Relaxed point defects in Ho2Rh3Ga (R-3m)

Each is one defect in a periodic cell, named by the atoms that it adds and removes. Nearby atoms may have rearranged, and its site needn't be the most stable one. Unless it was free, the lattice is the bulk crystal's, which may come from another functional.

One Ho vacancy (Ga8Ho15Rh24), relaxed in r2SCAN:
47
Lattice="-5.5679 3.2146 7.7943 -5.5679 -3.2146 -7.7943 0 -6.4292 7.7943" pbc="T T T"
Ga -5.568 -3.215 -7.764
Rh -5.568 -8.046 -1.916
Rh -9.752 -0.799 -1.916
Rh -1.384 -0.799 -1.916
Ho -5.568 -3.215 -1.228
Ho -5.568 -6.289 0.521
Ho -8.23 -1.678 0.521
Ho -2.906 -1.678 0.521
Rh -6.925 -3.998 1.873
Rh -4.21 -3.998 1.873
Rh -5.568 -1.647 1.873
Rh -2.778 -6.433 1.965
Rh -1.385 -4.022 1.965
Rh -6.96 0.811 1.965
Rh -4.175 0.811 1.965
Ho -5.568 -6.838 3.608
Ho -8.706 -1.403 3.608
Ho -2.43 -1.403 3.608
Ga -5.568 -3.215 3.851
Ho -8.255 -4.766 4.258
Ho -2.88 -4.766 4.258
Ho -5.568 -0.111 4.258
Rh -5.568 -4.816 5.819
Rh -6.955 -2.414 5.819
Rh -4.181 -2.414 5.819
Rh -7.032 -7.169 5.909
Rh -4.103 -7.169 5.909
Rh -9.725 -2.506 5.909
Rh -1.411 -2.506 5.909
Rh -8.26 0.031 5.909
Rh -2.876 0.031 5.909
Ho -8.405 -4.853 7.386
Ho -2.73 -4.853 7.386
Ho -5.568 0.062 7.386
Ga -5.568 -6.398 7.801
Ga -8.325 -1.623 7.801
Ga -2.811 -1.623 7.801
Ho -5.568 -3.215 8.195
Rh -9.745 -5.626 9.738
Rh -1.391 -5.626 9.738
Rh -5.568 1.609 9.738
Rh -2.79 -3.219 9.759
Rh -4.183 -0.807 9.759
Ho -5.568 -3.215 11.3
Ga -8.317 -4.802 11.719
Ga -2.818 -4.802 11.719
Ga -5.568 -0.04 11.719

One Rh vacancy (Ga8Ho16Rh23), relaxed in r2SCAN:
47
Lattice="-5.5679 3.2146 7.7943 -5.5679 -3.2146 -7.7943 0 -6.4292 7.7943" pbc="T T T"
Rh -4.174 -2.419 -5.772
Ga -2.784 -1.632 -3.825
Ho -5.629 -3.23 -3.488
Rh -9.736 -0.807 -1.923
Rh -6.967 -0.807 -1.923
Ho -5.629 -3.199 -0.409
Ga -5.547 -9.622 0.021
Ho -2.784 -1.551 0.338
Ho -5.562 -6.405 0.42
Ho -8.352 -1.597 0.494
Rh -2.784 -6.429 1.949
Rh -4.174 -4.01 1.875
Rh -5.568 -1.607 1.949
Rh 0 -1.607 1.949
Rh -9.74 -4.017 1.956
Rh -6.963 -4.017 1.956
Rh -6.962 0.796 2.022
Ho -2.784 -1.618 3.403
Ho -5.562 -6.454 3.477
Ho -8.352 -1.664 3.559
Ga -5.547 -3.237 3.876
Ga -2.784 1.606 3.899
Ho -8.352 -4.87 4.335
Ho -2.784 -4.798 4.265
Ho -5.507 -0.016 4.306
Rh -4.179 -7.224 5.845
Rh -1.389 -7.224 5.845
Rh -5.568 -4.822 5.846
Rh 0 -4.822 5.846
Rh -9.747 -2.42 5.847
Rh -6.957 -2.42 5.847
Rh -4.168 -2.407 5.821
Rh -1.399 -2.407 5.821
Rh -2.784 0 5.846
Ho -8.352 -4.846 7.427
Ho -2.784 -4.773 7.356
Ho -5.507 0.016 7.385
Ga -8.352 -1.583 7.722
Ga -5.589 -6.407 7.816
Ga -2.784 -1.606 7.792
Ho -5.574 -3.19 8.215
Rh -4.172 -5.626 9.736
Rh -1.396 -5.626 9.736
Rh -2.784 -3.215 9.743
Rh -6.962 -0.796 9.669
Ho -5.574 -3.239 11.271
Ga -5.589 -0.022 11.67

One Ga vacancy (Ga7Ho16Rh24), relaxed in r2SCAN:
47
Lattice="-5.5679 3.2146 7.7943 -5.5679 -3.2146 -7.7943 0 -6.4292 7.7943" pbc="T T T"
Rh -5.568 -4.768 -5.847
Rh -6.913 -2.438 -5.847
Rh -4.222 -2.438 -5.847
Ga -2.784 -1.607 -3.897
Ho -5.568 -3.215 -3.419
Rh -4.176 -5.632 -1.938
Rh -2.778 -3.212 -1.938
Rh -6.965 -0.8 -1.938
Rh -4.171 -0.8 -1.938
Ho -5.568 -3.215 -0.369
Ga -2.784 -4.822 0
Ga -5.568 0 0
Ho -5.568 -6.471 0.418
Ho -8.388 -1.587 0.418
Ho -2.748 -1.587 0.418
Rh -2.789 -6.432 1.938
Rh -1.392 -4.012 1.938
Rh -6.965 0.8 1.938
Rh -4.171 0.8 1.938
Rh -6.963 -4.02 1.953
Rh -4.173 -4.02 1.953
Rh -5.568 -1.604 1.953
Ho -5.568 -6.443 3.483
Ho -8.363 -1.601 3.483
Ho -2.772 -1.601 3.483
Ga -5.568 -3.215 3.897
Ga 0 -3.215 3.897
Ga -2.784 1.607 3.897
Ho -8.363 -4.829 4.312
Ho -2.772 -4.829 4.312
Ho -5.568 0.013 4.312
Rh -5.568 -4.825 5.842
Rh -6.963 -2.409 5.842
Rh -4.173 -2.409 5.842
Rh -1.392 -2.417 5.856
Rh -2.789 0.003 5.856
Ho -8.388 -4.843 7.376
Ho -2.748 -4.843 7.376
Ho -5.568 0.042 7.376
Ga -2.784 -1.607 7.794
Ho -5.568 -3.215 8.163
Rh -2.778 -3.217 9.733
Rh -4.176 -0.798 9.733
Ho -5.568 -3.215 11.213
Rh -6.913 -3.991 13.642
Rh -4.222 -3.991 13.642
Rh -5.568 -1.661 13.642
